Relaxed point defects in LaMg3P3 (P63/mmc)

Each is one defect in a periodic cell, named by the atoms that it adds and removes. Nearby atoms may have rearranged, and its site needn't be the most stable one. Unless it was free, the lattice is the bulk crystal's, which may come from another functional.

One P vacancy (La14Mg42P41, charge +3), loosely relaxed in r2SCAN:
97
Lattice="-8.508 -7.3682 0 2.127 -11.0523 0 -2.127 -3.6841 21.0645" pbc="T T T"
La -0.009 -7.358 0.002
P -6.38 -13.509 1.732
P -2.125 -13.511 1.719
P -4.256 -9.826 1.712
P -0.001 -9.826 1.736
P -6.378 -6.142 1.732
P -2.131 -6.14 1.735
P 0.002 -2.459 1.728
Mg -6.378 -15.964 2.746
Mg -4.248 -12.274 2.74
Mg -0.003 -12.291 2.742
Mg -6.377 -8.606 2.745
Mg -2.141 -8.6 2.744
Mg -4.254 -4.909 2.746
Mg -0.003 -4.909 2.744
Mg -6.38 -13.515 5.035
Mg 0.005 -9.823 5.025
Mg -6.383 -6.138 5.038
Mg -2.13 -13.513 5.103
Mg -8.508 -9.82 5.104
Mg -4.254 -9.825 5.139
Mg -2.12 -6.144 5.086
P -6.381 -15.965 5.216
P -4.26 -12.284 5.205
P -0.006 -12.277 5.209
P -6.383 -8.59 5.208
P -2.123 -8.6 5.207
P -4.253 -4.919 5.213
P 0.006 -4.91 5.213
Mg -6.385 -15.966 7.685
Mg -8.488 -12.286 7.666
Mg -4.276 -12.271 7.659
Mg -0.007 -12.259 7.663
Mg -6.367 -8.581 7.664
Mg -2.117 -8.62 7.664
Mg -4.272 -4.929 7.666
P -2.138 -13.517 8.735
P -8.514 -9.808 8.736
P -4.253 -9.821 8.72
P -2.112 -6.146 8.741
P -4.292 -17.174 8.807
P -6.379 -13.549 8.813
P 0.036 -9.809 8.809
La -6.383 -18.587 10.406
La -4.107 -14.67 10.409
La -0.138 -7.295 10.405
La -6.352 -11.055 10.453
La -2.126 -11.008 10.451
La -4.281 -7.38 10.455
La -2.129 -3.683 10.507
P -8.498 -12.254 12.226
P -4.24 -12.276 12.231
P -0.029 -12.283 12.224
P -6.383 -8.603 12.238
P -2.138 -8.589 12.236
P -4.231 -4.932 12.23
Mg -4.255 -9.823 13.311
Mg -2.146 -13.575 13.36
Mg -8.553 -9.766 13.359
Mg -2.058 -6.127 13.363
Mg -6.378 -12.73 13.577
Mg -0.677 -10.215 13.58
Mg -5.709 -6.526 13.578
P -8.499 -17.191 15.847
P -4.26 -17.185 15.847
P -6.382 -13.517 15.847
P -2.104 -13.469 15.829
P -8.486 -9.863 15.83
P -4.253 -9.825 15.795
P -2.171 -6.14 15.831
Mg -6.383 -15.964 16.083
Mg -2.137 -15.915 16.18
Mg -8.547 -12.312 16.182
Mg -4.238 -12.281 16.17
Mg 0.046 -12.296 16.181
Mg -6.391 -8.608 16.17
Mg -2.135 -8.581 16.167
Mg -8.515 -17.196 18.32
Mg -4.245 -17.195 18.32
Mg -6.378 -13.498 18.322
Mg -2.115 -13.493 18.306
Mg -8.501 -9.836 18.308
Mg -4.251 -9.825 18.292
Mg -2.142 -6.138 18.309
P -6.381 -15.964 19.246
P -8.501 -19.645 19.271
P -2.13 -15.954 19.265
P -8.512 -12.285 19.265
P -4.248 -12.277 19.259
P -6.377 -8.599 19.257
P -2.13 -8.597 19.257
La -6.379 -18.415 21.058
La -8.508 -14.738 21.054
La -4.259 -14.737 21.055
La -10.632 -11.057 21.06
La -6.375 -11.051 21.058
La -4.246 -7.372 21.057

One P vacancy (La14Mg42P41, charge +1), loosely relaxed in r2SCAN:
97
Lattice="-8.508 -7.3682 0 2.127 -11.0523 0 -2.127 -3.6841 21.0645" pbc="T T T"
La -6.384 -11.056 0.007
La -2.129 -11.063 0.008
La -4.252 -7.372 0.01
La -2.124 -3.682 0.005
P -6.382 -13.537 1.81
P -2.122 -13.502 1.769
P -4.255 -9.83 1.774
P 0.03 -9.813 1.821
P -6.41 -6.125 1.834
P -2.14 -6.144 1.769
P 0.007 -2.47 1.77
Mg -6.386 -15.955 2.76
Mg -4.256 -12.288 2.787
Mg 0.017 -12.292 2.787
Mg -6.386 -8.608 2.789
Mg -2.131 -8.598 2.787
Mg -4.253 -4.894 2.787
Mg -0.011 -4.931 2.785
Mg -4.354 -17.118 5.233
Mg -6.391 -13.655 5.317
Mg -2.094 -13.434 5.266
P -4.306 -12.325 5.263
P 0.086 -12.235 5.266
Mg -8.468 -9.89 5.264
Mg -4.265 -9.83 5.265
Mg 0.128 -9.759 5.263
P -2.077 -8.635 5.263
P -6.398 -8.543 5.266
Mg -2.196 -6.16 5.266
P 0.001 -5.008 5.264
P -4.317 -4.854 5.265
Mg -8.526 -12.297 7.743
Mg -4.249 -12.281 7.739
Mg 0.018 -12.288 7.745
Mg -6.387 -8.603 7.744
Mg -2.132 -8.596 7.739
Mg -4.255 -4.895 7.742
Mg -6.382 -15.982 7.773
P -4.274 -17.177 8.709
P -6.378 -13.548 8.698
P 0.019 -9.813 8.713
P -2.124 -13.499 8.762
P -8.505 -9.842 8.761
P -4.252 -9.828 8.757
P -2.14 -6.146 8.762
La -6.38 -18.44 10.539
La -4.235 -14.734 10.548
La -2.128 -11.059 10.527
La -6.388 -11.05 10.517
La -4.256 -7.368 10.53
La -0.012 -7.359 10.538
La -2.127 -3.688 10.529
P -6.38 -15.961 12.27
P -8.503 -12.284 12.279
P -4.256 -12.277 12.268
P -0.003 -12.279 12.275
P -6.378 -8.6 12.274
P -2.124 -8.599 12.266
P -4.254 -4.915 12.277
Mg -4.252 -17.192 13.317
Mg -6.377 -13.509 13.319
Mg -2.129 -13.506 13.311
Mg -8.506 -9.825 13.312
Mg -4.249 -9.824 13.312
Mg 0.003 -9.824 13.316
Mg -2.127 -6.145 13.314
P -8.506 -17.193 15.797
P -4.253 -17.195 15.8
Mg -6.38 -15.965 15.791
Mg -2.129 -15.964 15.799
P -6.379 -13.51 15.801
P -2.125 -13.508 15.794
Mg -8.509 -12.282 15.789
Mg -4.254 -12.281 15.797
Mg 0 -12.28 15.798
P -8.509 -9.827 15.794
P -4.253 -9.825 15.796
Mg -6.383 -8.598 15.804
Mg -2.127 -8.597 15.811
P -2.128 -6.141 15.796
Mg -8.505 -17.194 18.279
Mg -4.254 -17.19 18.282
Mg -6.379 -13.508 18.283
Mg -2.122 -13.509 18.276
Mg -8.508 -9.827 18.276
Mg -4.255 -9.827 18.28
Mg -2.123 -6.134 18.28
P -8.506 -19.65 19.326
P -6.38 -15.961 19.321
P -2.129 -15.96 19.319
P -8.504 -12.281 19.327
P -4.253 -12.283 19.325
P -6.385 -8.599 19.321
P -2.125 -8.594 19.311
La -6.372 -18.402 21.058
La -2.136 -11.037 21.053
La -2.127 -3.708 21.05

One La vacancy (La13Mg42P42, charge -3), loosely relaxed in r2SCAN:
97
Lattice="-8.508 -7.3682 0 2.127 -11.0523 0 -2.127 -3.6841 21.0645" pbc="T T T"
P -2.131 -6.146 1.679
P -6.369 -13.546 1.766
P -2.099 -13.483 1.765
P -4.29 -9.816 1.758
P -0.108 -9.759 1.879
P -6.273 -6.081 1.889
P -0.012 -2.577 1.888
Mg -6.381 -16.059 2.687
Mg -4.253 -12.28 2.737
Mg 0.076 -12.228 2.689
Mg -6.468 -8.556 2.685
Mg -2.199 -8.532 2.763
Mg -0.028 -5.007 2.762
Mg -4.162 -4.884 2.764
Mg -8.515 -9.866 4.787
Mg -0.035 -9.795 4.785
Mg -6.339 -6.123 4.787
Mg -6.367 -13.561 5.016
Mg -2.088 -13.469 5.022
Mg -4.308 -9.814 5.031
P -6.376 -16.009 5.2
P -4.257 -12.283 5.219
P 0.034 -12.249 5.201
P -6.423 -8.578 5.198
Mg -2.126 -6.142 5.248
P 0.021 -4.941 5.248
P -2.168 -8.601 5.251
P -4.238 -4.877 5.25
Mg -6.382 -15.995 7.686
Mg -8.485 -12.265 7.723
Mg -4.259 -12.285 7.71
Mg 0.025 -12.265 7.685
Mg -6.412 -8.582 7.682
Mg -2.122 -8.628 7.724
Mg -4.287 -4.905 7.723
P -4.26 -17.195 8.805
P -6.377 -13.517 8.783
P -2.128 -13.501 8.767
P -8.507 -9.823 8.797
P -4.265 -9.828 8.766
P 0.004 -9.827 8.803
P -2.128 -6.144 8.752
La -6.379 -18.428 10.541
La -4.251 -14.736 10.536
La -2.128 -11.056 10.529
La -6.378 -11.034 10.531
La -4.258 -7.379 10.528
La -0.003 -7.377 10.53
La -2.131 -3.677 10.52
P -6.381 -15.961 12.309
P -8.51 -12.28 12.253
P -4.247 -12.278 12.29
P -0.003 -12.283 12.265
P -6.385 -8.604 12.294
P -2.133 -8.585 12.284
P -4.249 -4.912 12.255
Mg -4.223 -17.201 13.338
Mg -6.386 -13.479 13.343
Mg -0.025 -9.839 13.339
Mg -2.099 -13.525 13.379
Mg -8.534 -9.843 13.38
Mg -4.252 -9.82 13.351
Mg -2.126 -6.108 13.378
P -8.53 -17.164 15.814
P -4.271 -17.229 15.812
Mg -6.383 -15.964 15.814
P -6.34 -13.505 15.817
P -4.253 -9.825 15.843
P -2.085 -13.529 15.864
P -8.544 -9.856 15.865
P -2.133 -6.098 15.865
Mg -4.2 -12.293 16.038
Mg -6.421 -8.637 16.042
Mg -2.143 -8.546 16.049
Mg -2.17 -15.983 16.279
Mg -8.475 -12.31 16.275
Mg 0.005 -12.239 16.279
Mg -4.345 -17.221 18.3
Mg -8.48 -17.102 18.302
Mg -6.308 -13.571 18.307
Mg -4.255 -9.824 18.326
Mg -2.04 -13.552 18.377
Mg -8.585 -9.875 18.38
Mg -2.134 -6.05 18.379
P -8.502 -19.531 19.174
P -2.237 -16.022 19.176
P -8.408 -12.348 19.173
P -4.211 -12.286 19.305
P -6.407 -8.622 19.293
P -2.137 -8.564 19.295
P -6.378 -15.962 19.376
La -6.473 -11.046 21.041
La -4.21 -7.3 21.048
La -6.424 -18.49 21.052
La -8.541 -14.664 21.059
La -4.176 -14.746 21.06
La -2.084 -11.121 21.052

One Mg vacancy (La14Mg41P42, charge -2), loosely relaxed in r2SCAN:
97
Lattice="-8.508 -7.3682 0 2.127 -11.0523 0 -2.127 -3.6841 21.0645" pbc="T T T"
La -6.379 -18.358 0.157
La -4.322 -14.763 0.152
La 0.055 -7.401 0.153
P -2.137 -13.539 1.75
P -4.256 -9.828 1.708
P -2.102 -6.134 1.747
P -6.383 -13.374 1.768
P -0.13 -9.9 1.774
P -6.26 -6.216 1.758
P -0.017 -2.44 1.754
Mg -0.05 -12.322 2.763
Mg -4.243 -12.23 2.76
Mg -6.339 -8.636 2.763
Mg -2.193 -8.609 2.76
Mg -4.207 -4.94 2.764
Mg -0.004 -4.863 2.765
Mg 0.112 -9.766 4.715
Mg -6.379 -13.625 4.764
Mg -6.475 -6.079 4.77
Mg -8.51 -9.805 5.14
Mg -2.133 -13.518 5.154
P -4.289 -12.295 5.226
P -0.014 -12.24 5.227
Mg -4.246 -9.823 5.238
P -6.371 -8.555 5.228
P -2.086 -8.621 5.223
Mg -2.105 -6.145 5.157
P -4.271 -4.941 5.23
P 0.04 -4.911 5.23
P -6.38 -15.966 5.312
Mg -6.386 -15.971 7.721
Mg -8.462 -12.302 7.709
Mg -4.3 -12.317 7.708
Mg -0.002 -12.227 7.707
Mg -2.07 -8.623 7.706
Mg -6.389 -8.542 7.711
Mg -4.295 -4.943 7.71
P -2.135 -13.512 8.762
P -8.507 -9.814 8.765
P -4.252 -9.826 8.753
P -2.117 -6.149 8.762
P -4.249 -17.196 8.867
P -6.382 -13.505 8.865
P -0.003 -9.831 8.871
La -2.13 -11.056 10.538
La -6.382 -11.038 10.533
La -4.246 -7.371 10.539
La -2.126 -3.683 10.51
La -6.376 -18.416 10.559
La -8.503 -14.739 10.552
La -4.256 -14.741 10.551
P -6.38 -15.96 12.326
P -8.509 -12.274 12.29
P -4.252 -12.278 12.31
P -0.002 -12.29 12.321
P -6.374 -8.599 12.325
P -2.13 -8.594 12.323
P -4.243 -4.911 12.304
Mg -4.245 -17.189 13.334
Mg -6.383 -13.497 13.337
Mg -2.128 -13.516 13.335
Mg -8.504 -9.84 13.335
Mg -4.251 -9.83 13.341
Mg 0 -9.823 13.333
Mg -2.119 -6.124 13.336
P -8.513 -17.198 15.829
P -4.254 -17.192 15.826
P -6.383 -13.509 15.831
P -2.125 -13.515 15.83
Mg -0.002 -12.284 15.843
P -8.508 -9.823 15.83
P -4.254 -9.83 15.832
P -2.122 -6.14 15.829
Mg -6.387 -15.966 15.946
Mg -2.126 -15.97 15.937
Mg -6.38 -8.596 15.913
Mg -2.131 -8.595 15.904
Mg -8.508 -12.276 16.006
Mg -4.252 -12.286 15.964
Mg -8.521 -17.219 18.317
Mg -4.263 -17.204 18.312
Mg -6.376 -13.512 18.312
Mg -2.099 -13.507 18.317
Mg -8.524 -9.796 18.318
Mg -4.24 -9.826 18.317
Mg -2.135 -6.134 18.315
P -6.397 -15.988 19.289
P -2.119 -15.962 19.309
P -8.521 -12.257 19.281
P -4.225 -12.285 19.292
P -6.39 -8.587 19.314
P -2.13 -8.606 19.316
P -8.513 -19.652 19.352
La -6.373 -11.063 21.049
La -8.503 -14.732 21.052
La -4.269 -14.747 21.051
La -4.254 -7.368 21.05

One interstitial La atom (La15Mg42P42, charge +3), relaxed in r2SCAN:
99
Lattice="-8.508 -7.3682 0 2.127 -11.0523 0 -2.127 -3.6841 21.0645" pbc="T T T"
P -2.243 -13.584 1.613
P -6.385 -13.376 1.612
P -4.127 -9.886 1.616
P 0.073 -9.865 1.782
P -6.446 -6.186 1.78
P -2.125 -6.143 1.805
P 0.001 -2.378 1.784
Mg -6.38 -15.551 2.734
Mg -0.364 -12.483 2.732
Mg -6.015 -8.803 2.737
Mg -4.254 -12.283 2.763
Mg -2.071 -8.674 2.786
Mg -4.346 -4.928 2.789
Mg 0.036 -4.83 2.788
La -6.378 -18.423 3.814
Mg -2.124 -6.149 5.025
P -6.375 -15.995 5.268
P -4.256 -12.29 5.261
P 0.024 -12.26 5.267
P -6.409 -8.584 5.272
P -2.211 -8.591 5.272
P 0.025 -4.989 5.274
P -4.196 -4.855 5.275
Mg -6.354 -13.501 5.685
Mg -2.148 -13.491 5.685
Mg -4.262 -9.865 5.689
Mg -8.51 -9.992 5.865
Mg -0.14 -9.738 5.863
Mg -6.232 -6.061 5.866
Mg -6.38 -15.955 7.809
Mg -4.256 -12.286 7.753
Mg -0.012 -12.283 7.809
Mg -6.376 -8.606 7.81
Mg -2.205 -8.466 7.751
Mg -0.082 -5.047 7.753
Mg -4.101 -4.918 7.753
P -4.224 -17.187 8.628
P -8.517 -9.856 8.627
P -0.024 -9.803 8.627
P -6.382 -13.521 8.675
P -2.117 -13.504 8.674
P -4.265 -9.823 8.672
P -2.128 -6.144 8.868
La -6.381 -18.422 10.522
La -4.238 -14.734 10.511
La -6.387 -11.073 10.513
La -2.138 -11.041 10.512
La -8.508 -14.738 10.555
La -4.254 -7.369 10.559
La -2.127 -3.688 10.556
P -6.367 -15.977 12.188
P -8.496 -12.276 12.229
P -4.253 -12.28 12.194
P 0.005 -12.264 12.189
P -6.396 -8.602 12.197
P -2.126 -8.606 12.236
P -4.263 -4.904 12.229
Mg -4.268 -17.19 13.3
Mg -6.364 -13.522 13.294
Mg -2.123 -13.491 13.294
Mg -8.51 -9.812 13.297
Mg -4.266 -9.837 13.292
Mg 0.021 -9.833 13.299
Mg -2.124 -6.134 13.298
P -8.503 -17.193 15.758
P -4.251 -17.196 15.758
Mg -2.126 -15.966 15.837
P -6.374 -13.513 15.754
P -2.123 -13.509 15.753
Mg -8.502 -12.278 15.829
P -8.509 -9.821 15.755
P -4.253 -9.826 15.754
Mg -2.126 -8.597 15.781
P -2.121 -6.14 15.756
Mg -4.252 -12.281 15.851
Mg -0.002 -12.277 15.916
Mg -6.382 -8.597 15.856
Mg -6.378 -15.967 15.95
Mg -8.539 -17.182 18.225
Mg -4.23 -17.213 18.225
Mg -6.368 -13.482 18.222
Mg -2.135 -13.509 18.219
Mg -8.489 -9.827 18.22
Mg -4.242 -9.818 18.223
Mg -2.124 -6.154 18.22
P -8.525 -19.648 19.225
P -6.378 -15.965 19.211
P -2.115 -15.982 19.245
P -8.494 -12.264 19.244
P -4.245 -12.271 19.261
P -6.37 -8.605 19.262
P -2.135 -8.595 19.279
La -6.412 -18.441 20.944
La -4.223 -14.757 20.943
La -2.124 -3.685 20.931
La -8.502 -14.701 20.95
La -6.357 -11.043 21.018
La -2.144 -11.043 21.018
La -4.252 -7.39 21.026

One interstitial Mg atom (La14Mg43P42, charge +2), loosely relaxed in r2SCAN:
99
Lattice="-8.508 -7.3682 0 2.127 -11.0523 0 -2.127 -3.6841 21.0645" pbc="T T T"
P -6.385 -13.456 1.67
P -2.172 -13.543 1.671
P -4.205 -9.848 1.67
P 0.054 -9.858 1.757
P -6.438 -6.172 1.76
P -2.129 -6.142 1.781
P 0.003 -2.394 1.764
Mg -6.384 -15.782 2.693
Mg -0.16 -12.372 2.692
Mg -4.254 -12.283 2.733
Mg -6.223 -8.689 2.694
Mg -2.082 -8.655 2.766
Mg -4.329 -4.927 2.767
Mg 0.024 -4.845 2.767
Mg -6.382 -18.419 4.13
Mg -2.124 -6.144 5.039
P -6.385 -16.093 5.206
P -4.254 -12.285 5.219
P 0.113 -12.214 5.203
P -2.227 -8.589 5.245
P -6.492 -8.529 5.206
P 0.039 -5 5.245
P -4.194 -4.837 5.245
Mg -6.34 -13.576 5.391
Mg -2.086 -13.442 5.382
Mg -4.333 -9.831 5.382
Mg -8.503 -9.979 5.771
Mg -0.137 -9.748 5.773
Mg -6.246 -6.06 5.772
Mg -6.383 -15.962 7.746
Mg -8.544 -12.421 7.722
Mg -4.253 -12.283 7.702
Mg -0.004 -12.282 7.744
Mg -6.379 -8.6 7.746
Mg -2.235 -8.503 7.721
Mg -4.119 -4.872 7.72
P -4.222 -17.179 8.602
P -8.514 -9.86 8.602
P -0.029 -9.804 8.606
P -6.37 -13.537 8.677
P -2.105 -13.486 8.677
P -4.285 -9.823 8.678
P -2.131 -6.145 8.805
La -6.371 -18.428 10.487
La -4.229 -14.727 10.487
La -6.384 -11.074 10.489
La -2.149 -11.043 10.486
La -4.249 -7.366 10.528
La -0.013 -7.357 10.527
La -2.124 -3.704 10.526
P -6.372 -15.979 12.178
P -8.496 -12.276 12.223
P -4.254 -12.279 12.19
P 0.009 -12.265 12.181
P -6.396 -8.598 12.189
P -2.126 -8.605 12.222
P -4.26 -4.906 12.221
Mg -4.267 -17.19 13.29
Mg -6.364 -13.518 13.285
Mg -2.128 -13.492 13.285
Mg -8.506 -9.814 13.29
Mg -4.262 -9.835 13.282
Mg 0.014 -9.83 13.292
Mg -2.125 -6.138 13.287
P -8.506 -17.192 15.763
P -4.254 -17.195 15.762
P -6.376 -13.513 15.757
P -2.124 -13.507 15.759
Mg -8.505 -12.281 15.842
P -8.511 -9.824 15.762
P -4.256 -9.826 15.756
Mg -2.129 -8.596 15.835
P -2.125 -6.14 15.761
Mg -6.38 -15.966 15.947
Mg -2.128 -15.964 15.852
Mg -4.253 -12.281 15.896
Mg -0.001 -12.277 15.906
Mg -6.385 -8.597 15.88
Mg -8.526 -17.192 18.238
Mg -4.233 -17.197 18.238
Mg -6.385 -13.491 18.234
Mg -2.122 -13.516 18.237
Mg -8.507 -9.829 18.24
Mg -4.248 -9.818 18.233
Mg -2.125 -6.137 18.237
P -8.519 -19.648 19.249
P -6.38 -15.963 19.229
P -2.118 -15.972 19.26
P -8.502 -12.27 19.257
P -4.253 -12.275 19.255
P -6.373 -8.597 19.26
P -2.134 -8.596 19.268
La -6.391 -18.429 20.973
La -8.513 -14.722 20.972
La -4.241 -14.747 20.973
La -6.371 -11.039 21.015
La -2.146 -11.042 21.017
La -4.247 -7.383 21.022
La -2.122 -3.689 21.024

P in place of one Mg atom (La14Mg41P43, charge +3), relaxed in r2SCAN:
98
Lattice="-8.508 -7.3682 0 2.127 -11.0523 0 -2.127 -3.6841 21.0645" pbc="T T T"
La -4.245 -14.745 0.01
La -6.392 -11.053 0.043
La -2.11 -11.05 0.043
La -2.127 -3.683 0.017
P -4.248 -9.803 1.728
P 0.018 -9.824 1.742
P -6.37 -6.16 1.7
P -2.134 -6.162 1.7
P 0.003 -2.45 1.74
P -6.383 -13.528 1.759
P -2.128 -13.523 1.767
Mg -6.367 -15.986 2.778
Mg -4.252 -12.269 2.78
Mg 0.015 -12.29 2.784
Mg -6.372 -8.597 2.782
Mg -2.134 -8.586 2.78
Mg -4.25 -4.944 2.778
Mg -0.022 -4.919 2.776
Mg -6.38 -13.519 5.087
Mg -2.133 -13.514 5.145
Mg 0.013 -9.828 5.147
Mg -6.375 -6.144 5.186
Mg -2.12 -6.147 5.239
P -6.372 -15.97 5.261
P -4.263 -12.284 5.256
P -0.008 -12.282 5.261
Mg -8.508 -9.824 5.258
Mg -4.247 -9.825 5.263
P -6.38 -8.594 5.258
P -2.115 -8.6 5.255
P -4.25 -4.919 5.263
P 0.004 -4.915 5.257
Mg -6.381 -15.958 7.743
Mg -8.493 -12.316 7.73
Mg -4.272 -12.312 7.726
Mg -0.021 -12.264 7.727
Mg -6.37 -8.568 7.725
Mg -2.101 -8.601 7.725
Mg -4.276 -4.912 7.738
P -2.147 -13.52 8.819
P -8.519 -9.812 8.762
P -4.242 -9.811 8.767
P -2.119 -6.158 8.82
P -4.263 -17.174 8.867
P -6.385 -13.555 8.868
P 0.021 -9.8 8.854
La -6.382 -18.499 10.488
La -6.374 -11.047 10.469
La -2.136 -11.034 10.498
La -4.252 -7.379 10.536
La -0.051 -7.331 10.549
La -2.132 -3.685 10.521
La -4.196 -14.699 10.552
P -4.262 -12.253 12.243
P 0.014 -12.294 12.231
P -6.392 -8.616 12.244
P -8.503 -12.253 12.25
P -2.13 -8.599 12.443
P -4.257 -4.881 12.422
P -6.376 -15.94 12.879
Mg -4.137 -17.345 13.285
Mg -2.119 -13.367 13.313
Mg -6.383 -13.252 13.317
Mg -0.091 -9.984 13.274
Mg -4.341 -9.868 13.319
Mg -8.508 -9.83 13.34
Mg -2.069 -6.054 13.338
P -6.388 -15.951 15.152
Mg -2.134 -8.566 15.347
Mg -2.191 -15.786 15.395
P -8.214 -17.028 15.763
P -4.521 -16.991 15.766
P -6.416 -13.827 15.777
P -2.043 -13.35 15.783
P -8.418 -9.958 15.812
P -4.256 -9.833 15.791
P -2.316 -6.158 15.805
Mg -8.645 -12.413 16.192
Mg -4.238 -12.308 16.189
Mg 0.172 -12.294 16.176
Mg -6.404 -8.588 16.178
Mg -8.464 -17.082 18.33
Mg -4.285 -17.077 18.333
Mg -2.091 -13.581 18.262
Mg -8.47 -9.862 18.301
Mg -4.16 -9.773 18.268
Mg -2.25 -6.216 18.284
Mg -6.385 -13.636 18.351
P -4.262 -12.302 19.145
P -8.48 -19.622 19.156
P -8.522 -12.337 19.159
P -6.357 -8.555 19.158
P -2.146 -15.964 19.342
P -6.376 -15.971 19.397
P -2.103 -8.608 19.35
La -6.368 -11.061 21.017
La -2.113 -11.066 21.046
La -2.129 -3.698 21.043

P in place of one Mg atom (La14Mg41P43, charge +1), loosely relaxed in r2SCAN:
98
Lattice="-8.508 -7.3682 0 2.127 -11.0523 0 -2.127 -3.6841 21.0645" pbc="T T T"
La -4.254 -14.748 0.032
La -6.392 -11.051 0.034
La -2.117 -11.046 0.037
La -2.118 -3.682 -0.002
P -6.382 -6.15 1.75
P -2.129 -6.144 1.73
P -6.389 -13.517 1.759
P -2.119 -13.518 1.763
P -4.254 -9.815 1.769
P 0.011 -9.822 1.752
P -0.003 -2.453 1.759
Mg -6.383 -15.969 2.807
Mg -4.257 -12.286 2.793
Mg 0.006 -12.28 2.796
Mg -6.384 -8.589 2.8
Mg -2.12 -8.585 2.794
Mg -4.248 -4.926 2.793
Mg -0.012 -4.922 2.792
Mg -4.252 -9.823 5.245
P -6.378 -15.964 5.284
Mg -6.379 -13.507 5.303
Mg -2.124 -13.507 5.263
P -4.252 -12.278 5.269
P 0.001 -12.277 5.269
Mg -8.508 -9.825 5.273
Mg 0.002 -9.821 5.302
P -6.383 -8.597 5.275
P -2.128 -8.592 5.268
Mg -6.378 -6.142 5.304
Mg -2.127 -6.138 5.313
P -4.255 -4.91 5.266
P -0.002 -4.911 5.265
Mg -8.507 -12.271 7.74
Mg -4.249 -12.264 7.743
Mg -0.008 -12.288 7.742
Mg -6.37 -8.609 7.748
Mg -2.142 -8.603 7.742
Mg -4.246 -4.907 7.74
Mg -6.382 -15.962 7.764
P -4.23 -17.202 8.763
P -6.379 -13.483 8.76
P -2.121 -13.503 8.789
P -8.511 -9.831 8.786
P -4.251 -9.822 8.802
P -0.02 -9.834 8.763
P -2.131 -6.135 8.774
La -6.368 -18.41 10.491
La -8.499 -14.744 10.493
La -4.264 -14.74 10.494
La -6.379 -11.045 10.535
La -2.127 -11.047 10.538
La -4.253 -7.368 10.537
La -2.126 -3.684 10.54
P -6.38 -15.956 12.063
P -8.499 -12.297 12.328
P -4.272 -12.288 12.333
P 0.021 -12.264 12.322
P -6.377 -8.573 12.33
P -2.108 -8.606 12.347
P -4.269 -4.899 12.336
Mg -4.299 -17.157 13.254
Mg -6.385 -13.562 13.253
Mg -2.106 -13.475 13.304
Mg -8.491 -9.838 13.305
Mg -4.259 -9.824 13.304
Mg 0.063 -9.801 13.254
Mg -2.146 -6.137 13.305
P -6.386 -15.967 15.271
Mg -2.212 -15.84 15.735
Mg -2.084 -8.604 15.721
P -8.235 -17.058 15.842
P -4.5 -17.025 15.837
P -6.403 -13.815 15.836
P -2.06 -13.384 15.797
Mg -8.581 -12.419 15.773
Mg -4.28 -12.33 15.765
Mg 0.154 -12.27 15.812
P -8.424 -9.943 15.799
P -4.252 -9.837 15.796
Mg -6.398 -8.555 15.79
P -2.275 -6.163 15.797
Mg -2.118 -13.491 18.292
Mg -8.486 -9.846 18.294
Mg -4.247 -9.826 18.289
Mg -2.154 -6.151 18.293
Mg -8.453 -17.154 18.376
Mg -4.297 -17.151 18.371
Mg -6.384 -13.57 18.371
P -8.49 -19.637 19.266
P -2.14 -15.953 19.288
P -8.509 -12.302 19.274
P -4.265 -12.289 19.278
P -6.376 -8.58 19.274
P -2.117 -8.607 19.287
P -6.377 -15.961 19.417
La -10.632 -11.051 21.054
La -6.383 -11.05 21.057
La -2.126 -11.056 21.061
